Relaxed structures: Fm-3m PrN(100) on Pnnm FeAs2(101)

5 cells of PrN(100) on 2 of FeAs2(101), with [031] along [1-1-1]; the film is strained by +2.7% and +2.3% in the plane and −1.2% along its normal. The learned potential PET-MAD placed the film on the substrate, for up to three pairs of terminations. DFT then relaxed up to 6 Å on each side of the interface, with the rest of the substrate held and the rest of the film rigid, and the same atoms of each slab alone.

The interface (72 As, 36 Fe, 45 N and 45 Pr atoms), relaxed in r2SCAN+rVV10:
198
Lattice="5.9521 5.9724 0 -5.9521 5.9724 0 0 0 57.6" pbc="T T F"
As 0.867 1.219 6.913
As -3.843 4.206 6.907
As 2.109 4.206 6.907
As 0.867 7.192 6.913
Fe 0.061 5.087 7.335
Fe -3.034 8.074 7.338
Fe 2.918 8.074 7.338
Fe 0.061 11.059 7.335
As -0.834 2.955 7.484
As -2.14 5.944 7.483
As 3.812 5.944 7.483
As -0.834 8.928 7.484
As 2.159 2.828 9.35
As -5.133 5.809 9.351
As 0.819 5.809 9.351
As 2.159 8.8 9.35
Fe -0.011 3.637 9.786
Fe -2.964 6.624 9.784
Fe 2.988 6.624 9.784
Fe -0.011 9.609 9.786
As -0.828 1.507 10.188
As -2.146 4.496 10.189
As 3.806 4.496 10.189
As -0.828 7.479 10.188
As 0.818 4.431 11.826
As -3.794 7.417 11.826
As 2.158 7.417 11.826
As 0.818 10.403 11.826
Fe 0 2.266 12.274
Fe -2.976 5.252 12.274
Fe 2.976 5.252 12.274
Fe 0 8.238 12.274
As -2.158 3.087 12.723
As -0.818 6.073 12.723
As 5.134 6.073 12.723
As -2.158 9.059 12.723
As 0.818 3.058 14.339
As -3.794 6.044 14.339
As 2.158 6.044 14.339
As 0.818 9.03 14.339
Fe 0 0.893 14.787
Fe -2.976 3.879 14.787
Fe 2.976 3.879 14.787
Fe 0 6.865 14.787
As -0.818 4.7 15.236
As -2.158 7.686 15.236
As 3.794 7.686 15.236
As -0.818 10.672 15.236
As 0.818 1.685 16.852
As -3.794 4.671 16.852
As 2.158 4.671 16.852
As 0.818 7.657 16.852
Fe 0 5.492 17.3
Fe -2.976 8.478 17.3
Fe 2.976 8.478 17.3
Fe 0 11.464 17.3
As -0.818 3.327 17.749
As -2.158 6.313 17.749
As 3.794 6.313 17.749
As -0.818 9.299 17.749
As 2.158 3.298 19.364
As -5.134 6.284 19.364
As 0.818 6.284 19.364
As 2.158 9.27 19.364
Fe 0 4.119 19.813
Fe -2.976 7.105 19.813
Fe 2.976 7.105 19.813
Fe 0 10.091 19.813
As -0.818 1.954 20.262
As -2.158 4.94 20.262
As 3.794 4.94 20.262
As -0.818 7.926 20.262
As 0.818 4.911 21.877
As -3.794 7.897 21.877
As 2.158 7.897 21.877
As 0.818 10.884 21.877
Fe 0 2.746 22.326
Fe -2.976 5.732 22.326
Fe 2.976 5.732 22.326
Fe 0 8.718 22.326
As -2.158 3.567 22.774
As -0.818 6.553 22.774
As 5.134 6.553 22.774
As -2.158 9.539 22.774
As 0.812 3.53 24.415
As -3.789 6.511 24.387
As 2.129 6.513 24.402
As 0.823 9.491 24.388
Fe 0.041 1.385 24.787
Fe 2.928 4.391 24.844
Fe 0 7.378 24.835
Fe -2.98 4.39 24.884
As 5.113 5.169 25.144
As -2.137 2.182 25.205
As -2.145 8.153 25.268
As -0.823 5.191 25.373
As 0.918 2.01 26.964
As -3.833 4.952 27.026
Fe 0.013 11.844 27.097
As 2.261 5.019 27.189
As 0.862 7.903 27.154
Fe 3.062 8.842 27.223
Fe -2.859 8.872 27.269
As -0.752 3.779 27.552
As 3.98 6.769 27.631
As -0.785 9.799 27.63
Fe 0.156 5.833 28.226
As -2.412 6.831 28.288
N 0.396 5.789 30.031
Pr 1.458 3.357 30.05
Pr -5.752 5.862 30.112
N -3.103 6.909 30.096
Pr -2.125 4.429 30.186
Pr 2.66 6.972 30.241
Pr -0.719 8.316 30.211
N -0.691 2.221 30.382
N 4.085 4.615 30.392
N 1.692 9.23 30.377
Pr -0.8 2.188 32.746
N 1.556 3.401 32.655
N -2.006 4.621 32.697
Pr 3.87 4.583 32.733
N -5.518 5.824 32.705
Pr 0.335 5.77 32.712
N 2.714 6.921 32.729
Pr -3.207 6.959 32.674
N -0.802 8.153 32.707
Pr 1.518 9.398 32.763
N -0.826 2.196 35.288
Pr 1.555 3.391 35.288
Pr -2.016 4.585 35.288
N 3.936 4.585 35.288
Pr -5.588 5.78 35.288
N 0.364 5.78 35.288
N -3.207 6.974 35.288
Pr 2.745 6.974 35.288
Pr -0.826 8.169 35.288
N 1.555 9.363 35.288
Pr -0.826 2.196 37.858
N 1.555 3.391 37.858
N -2.016 4.585 37.858
Pr 3.936 4.585 37.858
N -5.588 5.78 37.858
Pr 0.364 5.78 37.858
Pr -3.207 6.974 37.858
N 2.745 6.974 37.858
N -0.826 8.169 37.858
Pr 1.555 9.363 37.858
N -0.826 2.196 40.428
Pr 1.555 3.391 40.428
Pr -2.016 4.585 40.428
N 3.936 4.585 40.428
Pr -5.588 5.78 40.428
N 0.364 5.78 40.428
N -3.207 6.974 40.428
Pr 2.745 6.974 40.428
Pr -0.826 8.169 40.428
N 1.555 9.363 40.428
Pr -0.826 2.196 42.998
N 1.555 3.391 42.998
N -2.016 4.585 42.998
Pr 3.936 4.585 42.998
N -5.588 5.78 42.998
Pr 0.364 5.78 42.998
Pr -3.207 6.974 42.998
N 2.745 6.974 42.998
N -0.826 8.169 42.998
Pr 1.555 9.363 42.998
N -0.826 2.196 45.569
Pr 1.555 3.391 45.569
Pr -2.016 4.585 45.569
N 3.936 4.585 45.569
Pr -5.588 5.78 45.569
N 0.364 5.78 45.569
N -3.207 6.974 45.569
Pr 2.745 6.974 45.569
Pr -0.826 8.169 45.569
N 1.555 9.363 45.569
Pr -0.821 2.199 48.16
N 1.546 3.394 48.244
N -2.025 4.588 48.244
Pr 3.94 4.588 48.16
N -5.596 5.783 48.244
Pr 0.369 5.783 48.16
Pr -3.202 6.977 48.16
N 2.737 6.977 48.244
N -0.834 8.172 48.244
Pr 1.56 9.366 48.16
N -0.829 2.19 50.579
N 3.933 4.579 50.579
N 0.362 5.773 50.579
N -3.21 6.968 50.579
N 1.552 9.357 50.579
Pr 1.556 3.394 50.669
Pr -2.016 4.588 50.669
Pr -5.587 5.783 50.669
Pr 2.746 6.977 50.669
Pr -0.825 8.171 50.669

The strained slab of Fm-3m PrN(100) alone (45 N and 45 Pr atoms), relaxed in r2SCAN+rVV10:
90
Lattice="5.9521 5.9724 0 -5.9521 5.9724 0 0 0 33.6" pbc="T T F"
Pr 1.491 3.449 6.591
Pr -2.08 4.644 6.591
Pr -5.653 5.84 6.591
Pr 2.682 7.033 6.591
Pr -0.892 8.228 6.591
N -0.7 2.153 6.677
N 4.063 4.543 6.677
N 0.491 5.736 6.677
N -3.079 6.934 6.677
N 1.684 9.321 6.677
N 1.542 3.423 9.029
N -2.029 4.617 9.029
N -5.6 5.812 9.028
N 2.733 7.006 9.029
N -0.839 8.201 9.028
Pr -0.854 2.236 9.08
Pr 3.908 4.625 9.08
Pr 0.336 5.819 9.079
Pr -3.235 7.014 9.08
Pr 1.527 9.403 9.079
N -0.836 2.227 11.665
Pr 1.545 3.421 11.665
Pr -2.026 4.616 11.665
N 3.926 4.616 11.665
Pr -5.598 5.81 11.665
N 0.354 5.81 11.665
N -3.217 7.005 11.665
Pr 2.735 7.005 11.665
Pr -0.836 8.199 11.665
N 1.545 9.394 11.665
Pr -0.836 2.227 14.235
N 1.545 3.421 14.235
N -2.026 4.616 14.235
Pr 3.926 4.616 14.235
N -5.598 5.81 14.235
Pr 0.354 5.81 14.235
Pr -3.217 7.005 14.235
N 2.735 7.005 14.235
N -0.836 8.199 14.235
Pr 1.545 9.394 14.235
N -0.836 2.227 16.805
Pr 1.545 3.421 16.805
Pr -2.026 4.616 16.805
N 3.926 4.616 16.805
Pr -5.598 5.81 16.805
N 0.354 5.81 16.805
N -3.217 7.005 16.805
Pr 2.735 7.005 16.805
Pr -0.836 8.199 16.805
N 1.545 9.394 16.805
Pr -0.836 2.227 19.376
N 1.545 3.421 19.376
N -2.026 4.616 19.376
Pr 3.926 4.616 19.376
N -5.598 5.81 19.376
Pr 0.354 5.81 19.376
Pr -3.217 7.005 19.376
N 2.735 7.005 19.376
N -0.836 8.199 19.376
Pr 1.545 9.394 19.376
N -0.836 2.227 21.946
Pr 1.545 3.421 21.946
Pr -2.026 4.616 21.946
N 3.926 4.616 21.946
Pr -5.598 5.81 21.946
N 0.354 5.81 21.946
N -3.217 7.005 21.946
Pr 2.735 7.005 21.946
Pr -0.836 8.199 21.946
N 1.545 9.394 21.946
Pr -0.831 2.23 24.537
Pr 3.93 4.619 24.537
Pr 0.359 5.813 24.537
Pr -3.212 7.008 24.537
Pr 1.549 9.397 24.537
N 1.536 3.424 24.621
N -2.035 4.619 24.621
N -5.606 5.813 24.621
N 2.727 7.008 24.621
N -0.845 8.202 24.621
N -0.839 2.22 26.957
Pr 1.546 3.424 27.046
Pr -2.026 4.619 27.046
N 3.923 4.609 26.957
Pr -5.597 5.813 27.046
N 0.352 5.804 26.957
N -3.22 6.998 26.957
Pr 2.736 7.008 27.046
Pr -0.835 8.202 27.046
N 1.542 9.387 26.957
